Relaxed surfaces of Ba2La2TiNb2O12 (R-3)

Miller indices refer to the conventional cell with roughly a = 5.7 Å, c = 27.9 Å. A slab's termination, or an adsorbate's site, needn't be the most stable one. Unless it was free, the lattice is the bulk crystal's, which may come from another functional.

A (0001) slab (4 Ba, 4 La, 4 Nb, 24 O and 2 Ti atoms), relaxed in r2SCAN:
38
Lattice="5.6862 0 0 -2.8431 4.9244 0 0 0 32.6657" pbc="T T F"
Ba 0 0 8.084
O 3.116 0.001 8.452
O 1.286 2.226 8.452
O 4.128 2.698 8.452
Nb 0 3.283 9.277
La 2.843 1.641 10.396
O -0.352 1.633 10.641
O 1.605 3.803 10.641
O -1.253 4.413 10.641
Ti 0 0 11.708
O 4.085 0.523 12.726
O 1.254 1.125 12.726
O 3.19 3.276 12.726
La 0 3.283 12.931
Nb 2.843 1.641 14.089
O -1.3 2.281 14.925
O 1.517 2.658 14.925
O -0.218 4.909 14.925
Ba 0 0 15.488
Ba 0 3.283 17.178
O 4.169 0.625 17.741
O 1.3 1.002 17.741
O 3.061 3.298 17.741
Nb 2.843 1.641 18.577
La 0 0 19.735
O 2.496 0.007 19.94
O 4.432 2.158 19.94
O 1.601 2.759 19.94
Ti 0 3.283 20.958
O 0.352 1.65 22.024
O -1.59 3.795 22.024
O 1.238 4.404 22.024
La 2.843 1.641 22.27
Nb 0 0 23.389
O 1.559 0.585 24.214
O 4.4 1.057 24.214
O 2.571 3.282 24.214
Ba 0 3.283 24.582

A (10-17) slab (8 Ba, 8 La, 8 Nb, 48 O and 4 Ti atoms), relaxed in r2SCAN:
76
Lattice="5.6862 0 0 -2.8431 14.7702 0 0 0 28.2617" pbc="T T F"
O 4.329 3.63 7.912
O 1.536 10.73 8.421
O 1.266 7.254 8.712
O -1.175 10.97 8.656
O 3.107 1.051 8.773
Nb 3.161 2.887 9.128
Ba 0.137 0.815 9.36
La -0.068 5.054 9.404
O 1.309 3.138 9.538
O 3.051 5.297 9.621
Nb 2.9 11.051 9.56
Ba 0.09 13.065 9.567
La 0.07 9.179 9.69
Ti 2.717 7.099 9.763
O 2.754 12.946 9.771
O 3.161 9.043 10.033
O -0.895 7.073 10.545
O 4.281 2.98 10.598
O 1.298 10.922 11.139
O 1.817 7.181 11.326
O -1.278 14.615 11.394
O -1.514 11.247 11.476
O 4.424 0.123 11.665
O 0.169 5.01 11.944
Ba 2.866 4.675 12.396
Nb -0.006 6.836 12.408
O -0.223 9.025 12.374
La 2.895 8.947 12.626
Ti 0.015 10.959 12.61
La 2.843 12.936 12.629
Nb 2.859 0.173 12.705
Ba -0.03 2.283 12.8
O 2.622 2.016 13.026
O 0.329 12.885 12.974
O 4.103 6.865 13.405
O 1.242 7.115 13.784
O 1.623 10.672 13.791
O -1.606 14.63 14.109
O -1.237 11.079 14.153
O 4.063 0.268 14.471
O 4.444 3.824 14.477
O 1.583 4.074 14.857
O 3.064 8.923 15.235
O 2.514 12.825 15.287
Ba 0.03 8.657 15.462
La 2.791 1.993 15.636
Nb 2.828 10.766 15.557
La 0 12.773 15.632
Ti 2.828 14.75 15.651
O 0.223 1.915 15.888
Nb 0.006 4.103 15.854
Ba 2.82 6.265 15.866
O -0.169 5.929 16.318
O 1.262 10.816 16.597
O -1.329 14.462 16.786
O 3.869 3.758 16.935
O -1.565 11.094 16.867
O 4.388 0.017 17.123
O 0.895 3.866 17.716
O 1.406 7.96 17.663
O 2.525 1.896 18.229
Ti 2.969 3.84 18.499
O 0.089 12.763 18.49
La -0.07 1.761 18.572
O 2.635 5.642 18.641
O -1.309 7.802 18.723
Ba 2.754 12.645 18.695
Nb -0.057 14.659 18.701
La 0.068 5.885 18.857
Ba -0.137 10.124 18.902
Nb 2.526 8.052 19.133
O 4.42 3.685 19.549
O 2.579 9.888 19.489
O -1.668 14.74 19.605
O 4.15 0.209 19.84
O 1.357 7.309 20.35
